Relaxed structures from a DFT study of one NH3 molecule in densified amorphous SiO2

They can include metastable forms, forms that only their symmetry keeps from distorting, and reference structures, such as a clean host or a free molecule. Many lattices were held, and may come from another functional. Learned potentials proposed many of the starting structures, and made any amorphous part.

A cell of the film with one added NH3 (3 H, 1 N, 80 O and 40 Si atoms), relaxed in r2SCAN+rVV10:
124
Lattice="11.6422 0.1301 0.0149 0.13 11.452 -0.1312 0.0149 -0.1336 11.8548" pbc="T T T"
O 8.458 1.666 -0.004
Si 2.738 4.308 -0.017
Si 9.195 6.006 0.114
O 0.243 7.204 0.151
Si 2.776 1.482 0.273
Si 11.298 3.621 0.26
O 7.633 5.683 0.356
O 4.051 0.527 0.553
O 10.466 11.401 0.6
O 3.123 5.699 0.73
Si 5.668 11.442 0.724
O 3.184 2.968 0.802
Si 6.728 4.494 1.008
Si 3.614 7.228 0.955
O 1.499 0.919 1.083
O 5.223 7.377 1.13
Si 6.333 8.547 1.306
O 9.68 6.807 1.447
Si 7.877 1.844 1.496
O 5.621 10.014 1.517
O 6.459 1.064 1.634
O 7.723 3.423 1.707
Si 11.267 7.08 1.659
O 11.204 3.307 1.855
Si 10.152 11.497 2.165
O 5.748 4.84 2.259
O 0.292 5.621 2.258
O 2.934 7.827 2.299
O 2.329 10.373 2.404
Si 1.35 0.276 2.547
O 9.002 1.297 2.522
O 7.25 8.145 2.571
O 11.489 8.207 2.782
O 9.421 10.219 2.817
O 11.603 11.545 2.856
Si 11.375 4.44 3.022
Si 2.762 9.097 3.284
O 1.871 1.355 3.637
Si 5.905 4.346 3.807
O 9.998 4.673 3.822
O 0.962 3.856 3.951
O 4.129 9.523 4.036
O 5.819 2.736 4.055
Si 7.628 7.966 4.14
O 7.361 4.771 4.325
O 8.812 6.893 4.411
Si 0.156 8.218 4.365
O 1.666 8.796 4.434
Si 0.968 2.364 4.538
Si 9.404 10.171 4.45
O 11.035 2.118 4.579
O 4.689 5.029 4.613
Si 8.823 5.294 4.742
O 5.383 0.242 4.819
O 8.065 9.371 4.817
O 6.35 7.525 4.998
O 10.716 9.383 4.981
O 9.2 0.228 5.143
O 0.131 6.842 5.24
Si 4.508 10.544 5.223
Si 5.523 1.787 5.33
Si 10.25 1.307 5.729
O 2.314 5.417 5.709
Si 3.881 5.666 5.84
O 4.019 7.291 5.9
O 3.215 11.309 5.866
O 4.117 2.245 6.007
O 1.58 2.268 6.012
Si 5.441 7.981 6.241
O 9.016 4.908 6.304
O 5.247 9.595 6.35
Si 1.044 6.138 6.395
O 11.422 0.476 6.472
Si 2.841 1.402 6.503
O 6.575 1.865 6.526
O 9.534 2.348 6.693
O 0.261 4.953 7.148
O 4.493 5.141 7.262
Si 9.014 3.704 7.419
O 1.515 7.221 7.505
O 5.979 7.302 7.63
O 0.681 9.658 7.559
Si 11.434 11.108 7.716
O 9.855 10.665 7.797
H 5.724 11.008 7.781
O 2.676 1.329 8.104
O 7.61 3.405 8.115
Si 6.673 1.993 8.179
N 5.411 0.419 8.432
H 4.416 0.651 8.362
Si 5.108 6.136 8.396
Si 1.239 8.477 8.478
O 10.059 4.073 8.611
Si 11.614 4.497 8.644
O 7.825 0.939 8.722
Si 8.762 11.06 8.934
O 0.323 0.481 8.987
O 0.903 3.088 8.986
Si 1.494 1.595 9.197
O 3.918 6.862 9.215
O 2.591 9.033 9.203
O 5.562 2.653 9.252
O 7.761 9.81 9.333
H 5.539 0.213 9.426
O 5.876 5.263 9.507
O 0.106 8.115 9.594
O 0.225 5.54 9.724
O 5.211 9.029 9.949
Si 3.773 8.26 9.996
O 9.801 11.389 10.106
Si 5.247 3.918 10.186
O 3.628 4.117 10.446
Si 11.291 6.982 10.503
Si 6.662 9.539 10.501
O 2.299 1.395 10.589
O 9.665 6.803 10.695
O 6.381 11.017 11.134
O 11 2.102 11.309
Si 9.912 0.899 11.465
O 3.265 8.004 11.512
O 5.907 3.712 11.654
O 1.131 3.968 11.702
O 7.153 8.57 11.728
O 10.108 4.524 11.794

A cell of the film with one added NH3 (3 H, 1 N, 80 O and 40 Si atoms), relaxed in r2SCAN+rVV10:
124
Lattice="11.6422 0.1301 0.0149 0.13 11.452 -0.1312 0.0149 -0.1336 11.8548" pbc="T T T"
Si 2.788 4.255 -0.016
Si 9.245 5.994 0.086
Si 11.342 3.608 0.244
O 0.289 7.197 0.155
Si 2.81 1.434 0.273
O 7.681 5.661 0.306
O 10.402 11.376 0.515
O 4.072 0.485 0.585
O 3.199 5.638 0.727
Si 5.703 11.424 0.746
O 3.216 2.919 0.812
Si 6.772 4.485 0.974
Si 3.643 7.186 0.954
O 1.513 0.88 1.055
O 5.252 7.382 1.054
Si 6.372 8.548 1.266
O 9.724 6.774 1.432
Si 7.883 1.852 1.5
O 5.653 10.001 1.548
O 6.47 1.074 1.659
O 7.749 3.433 1.727
Si 11.307 7.063 1.656
O 11.253 3.295 1.835
Si 10.147 11.47 2.095
O 5.793 4.849 2.225
O 0.354 5.614 2.261
O 3.001 7.771 2.326
O 2.318 10.3 2.353
Si 1.361 0.216 2.507
O 9.033 1.29 2.49
O 7.25 8.103 2.553
O 11.513 8.2 2.769
O 9.415 10.209 2.778
O 11.601 11.509 2.774
Si 11.446 4.417 3.004
Si 2.802 9.07 3.273
O 1.886 1.274 3.617
Si 5.967 4.359 3.777
O 10.062 4.655 3.793
O 1.023 3.8 3.928
O 4.158 9.559 4.004
O 5.88 2.753 4.062
Si 7.664 7.952 4.109
O 7.425 4.778 4.313
O 8.886 6.907 4.336
Si 0.177 8.229 4.349
O 1.7 8.777 4.425
Si 9.415 10.177 4.412
O 11.065 2.084 4.542
Si 1.007 2.304 4.514
O 4.742 5.037 4.571
Si 8.895 5.318 4.683
O 8.086 9.363 4.784
O 5.451 0.264 4.857
O 10.743 9.414 4.943
O 6.448 7.46 5.029
O 9.195 0.233 5.115
O 0.123 6.862 5.24
Si 4.569 10.542 5.215
Si 5.525 1.82 5.331
O 2.34 5.483 5.6
Si 10.261 1.3 5.694
Si 3.91 5.684 5.774
O 4.072 7.303 5.839
O 3.27 11.288 5.867
O 1.596 2.202 5.995
O 4.101 2.262 5.958
Si 5.498 7.961 6.226
O 9.137 4.977 6.257
O 5.333 9.569 6.287
Si 1.095 6.176 6.356
O 11.405 0.479 6.477
Si 2.879 1.372 6.514
O 6.522 1.963 6.583
O 9.535 2.377 6.633
O 0.395 4.96 7.141
O 4.468 5.138 7.211
Si 9.187 3.785 7.358
O 1.559 7.267 7.46
O 5.956 7.28 7.643
O 0.684 9.687 7.591
Si 11.417 11.127 7.731
O 9.828 10.692 7.778
H 5.732 11.098 7.833
O 2.704 1.316 8.102
Si 6.87 2.221 8.14
O 7.791 3.547 8.128
Si 5.075 6.104 8.377
H 4.236 10.725 8.372
Si 1.281 8.494 8.471
O 7.619 0.866 8.606
O 10.207 4.085 8.568
Si 0.117 4.387 8.627
N 5.14 11.095 8.657
Si 8.688 11.069 8.883
O 0.326 0.509 8.985
O 1.006 3.097 9.007
H 4.856 0.597 9.1
Si 1.542 1.578 9.197
O 5.643 2.584 9.174
O 3.88 6.778 9.229
O 2.65 9.01 9.195
O 7.779 9.79 9.331
O 5.869 5.183 9.437
O 0.16 8.118 9.594
O 0.331 5.557 9.725
Si 3.77 8.176 10.035
O 9.59 0.112 10.129
O 5.246 8.812 10.108
Si 5.279 3.846 10.154
O 3.672 4.014 10.437
Si 11.357 6.983 10.502
Si 6.638 9.568 10.479
O 2.341 1.354 10.587
O 9.732 6.786 10.672
O 6.433 11.018 11.18
O 11.023 2.095 11.3
Si 9.883 0.942 11.431
O 3.178 7.922 11.521
O 5.977 3.668 11.609
O 1.18 3.944 11.692
O 7.22 8.616 11.725
O 8.465 1.6 11.844
O 10.159 4.512 11.767

A cell of the film with one added NH3 (3 H, 1 N, 80 O and 40 Si atoms), relaxed in r2SCAN+rVV10:
124
Lattice="11.6422 0.1301 0.0149 0.13 11.452 -0.1312 0.0149 -0.1336 11.8548" pbc="T T T"
O 8.354 1.698 0.014
Si 2.658 4.314 0.024
O 10.03 4.662 -0.035
O 7.049 8.699 -0.041
Si 9.139 6.013 0.138
O 0.191 7.235 0.151
Si 2.743 1.507 0.347
Si 11.223 3.602 0.258
O 7.579 5.676 0.394
O 10.362 11.405 0.509
O 3.986 0.553 0.717
O 3.034 5.72 0.745
Si 5.602 11.44 0.832
O 3.125 3.003 0.873
Si 6.678 4.481 1.043
Si 3.539 7.241 0.991
O 1.437 0.955 1.113
O 5.146 7.356 1.181
Si 6.243 8.539 1.37
Si 7.816 1.841 1.525
O 9.64 6.818 1.464
O 5.544 10.005 1.625
O 6.409 1.059 1.738
Si 11.232 7.083 1.658
O 7.672 3.421 1.758
O 11.163 3.29 1.855
Si 10.105 11.502 2.081
O 0.271 5.616 2.228
O 5.703 4.801 2.312
O 2.882 7.836 2.348
O 2.252 10.377 2.424
O 8.97 1.293 2.517
Si 1.291 0.292 2.565
O 7.165 8.101 2.621
O 11.475 8.193 2.794
O 9.404 10.212 2.759
O 11.401 0.122 2.947
Si 11.36 4.436 2.997
Si 2.717 9.121 3.312
O 1.811 1.341 3.684
O 9.976 4.7 3.776
O 0.936 3.858 3.942
Si 5.915 4.328 3.862
O 4.075 9.581 4.064
O 5.908 2.726 4.191
Si 7.596 7.979 4.167
O 7.357 4.823 4.366
O 8.807 6.935 4.424
Si 0.137 8.209 4.374
Si 9.419 10.182 4.383
O 1.638 8.799 4.473
O 10.996 2.155 4.619
Si 0.937 2.381 4.575
O 4.689 4.98 4.677
Si 8.84 5.335 4.719
O 8.067 9.405 4.769
O 5.377 0.239 4.974
O 10.702 9.394 4.962
O 9.195 0.222 5.136
O 6.366 7.584 5.111
O 0.092 6.84 5.258
Si 4.417 10.568 5.29
Si 5.477 1.801 5.442
O 2.272 5.412 5.7
Si 10.224 1.316 5.752
Si 3.839 5.636 5.861
O 3.975 7.259 5.863
O 3.132 11.367 5.881
O 4.05 2.306 5.996
O 1.546 2.317 6.052
O 9.118 4.96 6.273
Si 5.348 7.978 6.286
Si 1.027 6.155 6.408
O 5.072 9.575 6.424
O 11.408 0.554 6.534
H 7.633 11.257 6.452
Si 2.806 1.449 6.563
O 6.422 1.827 6.746
O 9.391 2.337 6.672
H 7.827 9.695 6.877
O 0.273 4.969 7.185
N 7.521 10.602 7.228
O 4.401 5.154 7.318
Si 9.084 3.769 7.379
H 6.521 10.52 7.412
O 1.498 7.257 7.499
O 0.658 9.7 7.58
O 5.873 7.311 7.685
O 9.861 10.751 7.806
Si 11.425 11.163 7.779
O 7.638 3.637 8.079
O 2.707 1.367 8.155
Si 6.766 2.281 8.276
Si 5.012 6.145 8.46
Si 1.197 8.503 8.488
O 10.111 4.02 8.597
Si 11.653 4.498 8.679
Si 8.541 11.084 8.779
O 7.577 1.075 8.936
O 0.356 0.504 9.047
O 0.949 3.109 9.034
O 5.495 2.671 9.225
O 2.535 9.043 9.243
Si 1.535 1.607 9.25
O 3.843 6.867 9.301
O 5.795 5.249 9.546
O 7.765 9.796 9.533
O 11.684 8.244 9.589
O 0.191 5.549 9.756
O 5.159 9.039 10.009
O 9.494 0.071 10.101
Si 3.717 8.291 10.055
Si 5.163 3.907 10.229
O 3.557 4.099 10.489
Si 11.233 6.998 10.508
Si 6.598 9.572 10.6
O 2.317 1.415 10.652
O 9.611 6.797 10.708
O 6.284 11.026 11.246
O 10.896 2.112 11.29
Si 9.775 0.918 11.38
O 3.198 8.046 11.57
O 5.858 3.696 11.68
O 1.062 3.953 11.714

A cell of the film with one added NH3 (3 H, 1 N, 80 O and 40 Si atoms), relaxed in r2SCAN+rVV10:
124
Lattice="11.6234 0.0906 0.259 0.0904 11.5433 0.0613 0.2577 0.0602 11.6599" pbc="T T T"
Si 0.627 8.705 0.126
O 5.473 3.922 0.698
O 4.177 6.854 0.771
O 1.089 3.178 1.046
O 9.684 5.753 1.062
O 8.311 1.216 1.194
Si 3.648 0.415 1.325
O 6.878 9.161 1.296
O 0.4 7.766 1.433
O 4.874 1.469 1.488
Si 4.894 3.033 1.925
O 4.122 10.53 1.998
O 2.344 1.04 2.07
Si 1.949 2.598 2.293
O 9.592 3.321 2.252
O 3.358 3.424 2.32
Si 9.261 4.915 2.381
Si 4.123 6.804 2.402
Si 9.083 1.809 2.486
O 7.674 5.119 2.584
O 9.108 9.812 2.555
O 2.551 6.471 2.678
Si 1.331 7.554 2.743
Si 7.476 9.639 2.722
O 10.271 0.706 2.771
O 1.982 9.023 2.901
O 5.19 5.814 3.096
O 4.433 8.25 3.09
Si 3.479 9.557 3.095
O 5.821 3.336 3.219
O 6.905 11.039 3.395
Si 6.406 4.826 3.535
Si 10.02 10.786 3.491
O 1.082 2.698 3.648
O 10.056 5.504 3.648
O 8.062 1.779 3.771
O 7.084 8.492 3.802
O 0.451 7.028 3.965
O 11.312 10.101 4.139
O 3.357 10.445 4.421
Si 7.623 0.377 4.476
Si 10.778 6.386 4.782
O 9.083 11.095 4.782
O 0.834 0.404 5.048
O 6.954 4.95 5.049
Si 0.887 2.014 5.104
O 9.818 7.561 5.344
Si 6.482 8.643 5.289
Si 0.269 10.482 5.323
O 5.511 9.889 5.585
O 5.738 7.285 5.747
O 4.297 0.812 5.774
O 1.223 9.286 5.811
Si 4.176 10.766 5.752
O 6.989 0.483 5.942
O 2.144 2.394 6.034
O 11.158 5.38 5.997
O 11.186 2.708 6.072
O 7.733 8.874 6.28
O 4.525 3.314 6.444
O 3.304 7.847 6.361
O 8.955 3.952 6.497
Si 7.679 4.951 6.501
Si 3.595 2.005 6.596
Si 8.894 7.816 6.643
Si 10.559 4.058 6.715
O 10.844 10.754 6.785
Si 2.339 9.003 6.919
O 8.245 6.386 7.03
Si 4.69 7.298 6.983
O 3.27 10.338 7.039
O 4.334 5.805 7.414
Si 7.146 0.168 7.53
Si 4.977 4.357 7.597
O 6.577 4.494 7.576
O 9.695 8.563 7.83
Si 9.989 10.162 8.016
O 8.658 11.09 8.038
H 0.893 0.838 8.105
O 3.4 1.54 8.153
O 6.906 1.654 8.152
O 5.303 8.196 8.187
O 6.097 10.723 8.203
O 10.929 4.136 8.296
O 1.728 8.533 8.323
H 10.935 1.414 8.516
O 0.914 6.022 8.689
N 11.779 1.161 9.032
O 4.353 3.783 8.967
Si 5.575 9.493 9.137
H 0.458 1.919 9.257
Si 1.629 7.309 9.372
O 10.819 10.286 9.37
Si 3.882 2.324 9.49
Si 11.396 5.1 9.518
Si 6.738 2.017 9.722
O 4.157 9.895 9.787
O 3.13 7.037 9.952
O 1.662 11.019 9.98
O 5.203 1.648 10.142
O 6.976 3.566 10.059
O 10.09 5.843 10.122
O 6.674 9.138 10.293
O 7.86 1.163 10.44
O 0.506 4.092 10.388
O 5.319 5.666 10.428
O 2.65 2.563 10.505
Si 11.624 11.199 10.462
O 0.639 7.725 10.564
Si 2.976 10.446 10.733
O 10.47 0.758 11.087
Si 6.441 4.691 11.077
Si 3.919 6.167 11.074
Si 1.835 3.762 11.255
O 8.814 7.883 11.324
O 7.736 5.557 11.415
Si 9.162 6.301 11.378
O 8.698 10.493 11.411
O 3.52 0.154 11.466
Si 8.917 0.523 11.458
O 2.851 4.999 11.451
Si 7.813 9.158 11.463
O 2.46 9.25 11.717
O 11.597 10.158 11.834

A cell of the film with one added NH3 (3 H, 1 N, 80 O and 40 Si atoms), relaxed in r2SCAN+rVV10:
124
Lattice="11.6234 0.0906 0.259 0.0904 11.5433 0.0613 0.2577 0.0602 11.6599" pbc="T T T"
Si 0.725 8.468 0.19
O 11.286 9.768 0.342
O 5.424 3.963 0.791
O 4.123 6.826 0.812
O 1.06 3.139 1.009
O 9.633 5.818 1.054
O 8.435 1.183 1.179
Si 3.573 0.414 1.329
O 6.923 9.376 1.251
O 0.586 7.472 1.448
O 4.79 1.486 1.462
Si 4.822 3.029 1.978
O 4.082 10.53 1.982
O 2.289 1.024 2.12
O 9.685 3.334 2.142
Si 1.872 2.583 2.295
O 3.285 3.41 2.376
Si 9.301 4.91 2.357
Si 4.186 6.782 2.446
Si 9.174 1.826 2.453
O 7.715 4.999 2.623
O 9.157 9.881 2.575
Si 7.519 9.767 2.698
O 10.37 0.746 2.788
Si 1.426 7.436 2.835
O 2.664 6.387 2.865
O 2.003 8.946 2.892
O 5.293 5.823 3.098
O 4.478 8.258 3.072
Si 3.485 9.537 3.086
O 5.764 3.303 3.272
O 6.961 11.151 3.41
Si 10.082 10.837 3.511
O 0.915 2.689 3.587
Si 6.432 4.766 3.568
O 10.121 5.483 3.614
O 8.156 1.86 3.747
O 7.095 8.591 3.742
O 0.489 6.998 4.043
O 11.358 10.132 4.173
O 3.352 10.415 4.417
Si 7.693 0.474 4.487
Si 10.786 6.358 4.791
O 9.144 11.18 4.793
O 0.874 0.434 5.099
Si 0.871 2.046 5.077
O 6.946 4.917 5.091
Si 6.508 8.711 5.237
O 9.797 7.528 5.303
Si 0.294 10.517 5.366
O 5.553 9.966 5.545
O 4.297 0.85 5.703
O 5.764 7.357 5.711
Si 4.192 10.801 5.724
O 2.219 2.544 5.795
O 1.236 9.314 5.858
O 7.064 0.577 5.961
O 11.131 5.367 6.025
O 11.208 2.708 6.13
O 7.765 8.907 6.231
O 4.588 3.347 6.413
O 3.33 7.873 6.354
Si 3.59 2.078 6.475
O 8.949 3.934 6.535
Si 7.68 4.939 6.538
Si 8.889 7.816 6.608
Si 10.552 4.044 6.755
O 10.844 10.771 6.806
Si 2.381 9.034 6.933
O 8.23 6.396 7.021
Si 4.733 7.35 6.963
O 3.32 10.362 7.031
O 4.408 5.849 7.384
Si 7.178 0.197 7.542
Si 4.994 4.381 7.591
O 6.601 4.488 7.644
O 9.7 8.551 7.793
O 3.263 1.628 8.007
Si 9.999 10.145 8.019
O 8.666 11.074 8.087
O 6.945 1.656 8.226
O 5.309 8.255 8.185
O 6.076 10.777 8.154
O 10.884 4.157 8.344
O 1.794 8.537 8.346
O 0.922 6.02 8.618
O 4.286 3.822 8.928
Si 5.553 9.573 9.124
Si 1.682 7.266 9.331
Si 3.724 2.365 9.367
O 10.867 10.168 9.361
Si 11.37 5.174 9.517
H 9.744 2.624 9.725
Si 6.551 1.894 9.782
O 4.114 9.967 9.763
O 3.168 6.987 9.933
O 4.981 1.59 10.025
O 1.505 10.946 10.041
O 10.06 5.94 10.099
O 6.829 3.437 10.171
O 6.664 9.28 10.282
O 2.507 2.598 10.388
O 0.429 4.231 10.463
O 5.317 5.648 10.467
O 7.471 0.916 10.622
O 0.7 7.596 10.561
N 9.442 2.605 10.703
Si 2.904 10.439 10.724
Si 11.541 10.805 10.679
H 8.711 3.309 10.795
O 10.623 0.587 10.999
Si 6.394 4.65 11.133
Si 3.909 6.135 11.1
H 10.259 2.896 11.243
Si 1.777 3.774 11.232
Si 8.965 0.71 11.309
O 8.7 7.915 11.315
O 8.861 10.564 11.306
O 7.76 5.454 11.372
Si 9.109 6.353 11.361
Si 7.852 9.321 11.415
O 3.369 0.159 11.489
O 2.842 4.968 11.467
O 2.476 9.187 11.695

A cell of the film with one added NH3 (3 H, 1 N, 80 O and 40 Si atoms), relaxed in r2SCAN+rVV10:
124
Lattice="11.6234 0.0906 0.259 0.0904 11.5433 0.0613 0.2577 0.0602 11.6599" pbc="T T T"
Si 0.64 8.575 0.114
O 11.223 9.908 0.311
O 5.434 3.85 0.629
O 4.018 6.765 0.776
O 1.178 2.821 0.868
O 8.307 1.268 1.128
O 9.496 5.992 1.072
Si 3.691 0.309 1.281
O 6.863 9.134 1.257
O 4.901 1.377 1.427
O 0.547 7.558 1.365
H 11.526 4.175 1.58
H 11.662 5.818 1.77
Si 4.899 2.95 1.865
O 4.165 10.386 1.859
O 2.423 0.85 2.147
Si 1.981 2.401 2.225
N 11.343 4.953 2.211
O 3.343 3.296 2.251
O 9.552 3.33 2.319
Si 9.397 5.015 2.417
Si 4.119 6.704 2.406
Si 9.039 1.828 2.468
O 7.72 5.003 2.486
O 9.096 9.789 2.506
O 10.22 0.695 2.721
Si 7.47 9.595 2.684
H 0.268 4.662 2.789
O 2.569 6.371 2.821
Si 1.371 7.472 2.777
O 1.994 8.953 2.825
O 5.229 5.731 3.013
Si 3.505 9.479 3.01
O 5.819 3.266 3.15
O 4.443 8.164 3.057
O 6.881 10.992 3.347
Si 6.47 4.747 3.433
Si 9.994 10.775 3.445
O 1.034 2.584 3.524
O 8.006 1.739 3.734
O 7.102 8.453 3.779
O 9.629 5.79 3.871
O 0.358 6.977 3.893
O 11.297 10.094 4.081
O 3.367 10.402 4.304
Si 7.589 0.337 4.432
O 9.056 11.067 4.738
Si 10.675 6.486 4.873
Si 0.868 1.975 5.039
O 6.938 4.903 4.972
O 0.762 0.368 5.058
Si 6.488 8.615 5.262
Si 0.21 10.435 5.299
O 5.495 9.851 5.517
O 4.3 0.788 5.6
O 10.007 7.768 5.585
Si 4.165 10.742 5.646
O 5.748 7.264 5.745
O 1.202 9.252 5.745
O 6.957 0.448 5.895
O 2.181 2.387 5.867
O 11.205 2.737 5.997
O 11.128 5.384 5.979
O 4.544 3.318 6.309
O 3.286 7.824 6.284
O 7.716 8.885 6.273
Si 3.628 1.992 6.435
O 8.944 3.925 6.444
Si 7.685 4.943 6.403
Si 10.541 4.042 6.688
Si 8.876 7.863 6.729
Si 2.324 8.982 6.848
O 10.768 10.614 6.753
O 8.27 6.38 6.921
Si 4.661 7.289 6.946
O 3.251 10.322 6.931
O 4.305 5.795 7.368
Si 7.102 0.179 7.485
Si 4.982 4.349 7.481
O 6.575 4.527 7.491
O 3.493 1.48 7.978
O 9.518 8.595 8.021
Si 9.918 10.182 8.044
O 8.613 11.135 8.039
O 6.86 1.676 8.075
O 6.035 10.742 8.143
O 5.203 8.219 8.168
O 10.874 4.106 8.277
O 1.723 8.49 8.261
O 0.838 5.974 8.668
O 4.38 3.741 8.843
Si 5.447 9.552 9.082
Si 3.904 2.276 9.321
Si 1.572 7.264 9.308
O 10.813 10.364 9.359
Si 11.321 5.048 9.517
Si 6.721 2.044 9.643
O 3.991 9.994 9.65
O 6.938 3.59 9.984
O 3.033 6.968 9.961
O 5.194 1.626 10.069
O 10.026 5.805 10.135
O 1.452 11.13 10.053
O 2.609 2.494 10.244
O 7.888 1.235 10.349
O 6.5 9.247 10.297
O 0.437 4.068 10.419
O 5.219 5.621 10.404
O 0.571 7.724 10.485
Si 2.851 10.517 10.663
Si 11.493 10.982 10.674
O 10.477 0.712 11.041
Si 6.379 4.677 11.028
Si 1.824 3.596 11.113
Si 3.819 6.072 11.063
O 8.694 7.937 11.124
O 7.627 5.605 11.346
Si 9.044 6.359 11.325
O 3.448 0.169 11.431
Si 8.881 0.567 11.399
O 2.792 4.858 11.419
Si 7.715 9.202 11.39
O 8.621 10.539 11.354
O 2.393 9.274 11.621

A cell of the film with one added NH3 (3 H, 1 N, 80 O and 40 Si atoms), relaxed in r2SCAN+rVV10:
124
Lattice="11.6234 0.0906 0.259 0.0904 11.5433 0.0613 0.2577 0.0602 11.6599" pbc="T T T"
Si 0.687 8.565 0.22
O 11.258 9.892 0.365
O 5.528 3.939 0.729
O 4.228 7.002 0.828
O 9.73 5.829 1.068
O 8.423 1.283 1.202
O 1.153 3.262 1.18
Si 3.655 0.452 1.351
O 6.85 9.287 1.359
O 4.899 1.491 1.508
O 0.543 7.615 1.51
Si 4.949 3.054 1.965
O 4.12 10.56 2.016
O 2.37 1.077 2.12
O 9.669 3.382 2.243
Si 2.013 2.637 2.402
O 3.437 3.434 2.429
Si 9.341 4.99 2.399
Si 9.163 1.869 2.526
Si 4.22 6.873 2.459
O 7.759 5.157 2.623
O 9.111 9.896 2.59
O 10.332 0.748 2.813
O 2.681 6.472 2.809
Si 7.481 9.726 2.783
Si 1.441 7.521 2.858
O 2.033 9.024 2.951
O 5.304 5.874 3.101
Si 3.518 9.602 3.148
O 5.906 3.369 3.236
O 4.501 8.315 3.17
Si 10.05 10.832 3.54
O 6.921 11.13 3.451
Si 6.486 4.86 3.561
O 10.151 5.581 3.644
O 8.129 1.845 3.795
O 1.177 2.714 3.769
O 7.112 8.569 3.856
O 0.542 7.046 4.08
O 11.321 10.107 4.185
Si 7.662 0.456 4.522
O 3.396 10.499 4.467
Si 10.845 6.402 4.844
O 9.114 11.164 4.823
O 0.863 0.391 5.074
O 7.006 4.989 5.082
Si 0.911 1.997 5.2
Si 6.509 8.684 5.35
O 9.874 7.564 5.419
Si 0.287 10.484 5.374
O 5.536 9.927 5.656
O 5.768 7.324 5.809
Si 4.181 10.78 5.832
O 4.299 0.82 5.916
O 1.225 9.278 5.865
O 7.022 0.55 5.985
O 11.201 5.348 6.005
O 11.168 2.682 6.074
O 2.118 2.353 6.198
O 7.778 8.898 6.323
O 3.316 7.837 6.392
O 4.49 3.326 6.548
O 8.986 3.975 6.539
Si 7.716 4.973 6.542
Si 3.58 2.002 6.745
Si 10.6 4.041 6.75
Si 8.93 7.831 6.704
O 10.847 10.764 6.822
Si 4.706 7.323 7.036
Si 2.335 8.971 6.976
O 8.261 6.411 7.087
O 3.266 10.308 7.094
O 4.383 5.833 7.493
Si 7.151 0.209 7.571
O 6.603 4.494 7.596
Si 5.002 4.373 7.667
O 9.706 8.596 7.898
Si 9.992 10.197 8.055
O 8.651 11.108 8.096
O 6.919 1.693 8.198
O 5.28 8.252 8.243
O 6.081 10.782 8.243
O 3.449 1.561 8.313
O 10.999 4.121 8.297
O 1.734 8.473 8.376
O 0.807 5.976 8.718
O 4.443 3.813 9.073
Si 5.513 9.569 9.173
Si 1.584 7.202 9.389
O 10.841 10.336 9.409
Si 3.95 2.367 9.624
Si 11.294 4.984 9.672
Si 6.786 2.072 9.761
O 4.066 9.976 9.774
O 3.094 6.967 10.015
O 7.032 3.629 10.089
O 10.116 6.072 10.125
O 1.509 11.098 10.107
H 9.14 3.605 10.216
O 5.289 1.677 10.252
H 10.479 2.635 10.29
O 7.994 1.288 10.438
O 6.585 9.246 10.372
N 10.114 3.559 10.527
O 0.755 4.33 10.528
O 5.388 5.762 10.505
O 0.653 7.689 10.614
O 2.789 2.635 10.699
Si 11.553 10.935 10.716
Si 2.905 10.509 10.757
O 10.555 0.694 11.079
Si 6.483 4.747 11.126
Si 3.977 6.234 11.163
Si 1.979 3.857 11.413
Si 9.184 6.408 11.397
O 8.733 7.965 11.396
O 8.678 10.557 11.423
O 3.49 0.189 11.494
Si 8.963 0.565 11.474
H 10.129 3.616 11.548
O 7.805 5.569 11.465
Si 7.745 9.243 11.518
O 3.053 5.026 11.702
O 2.435 9.292 11.74
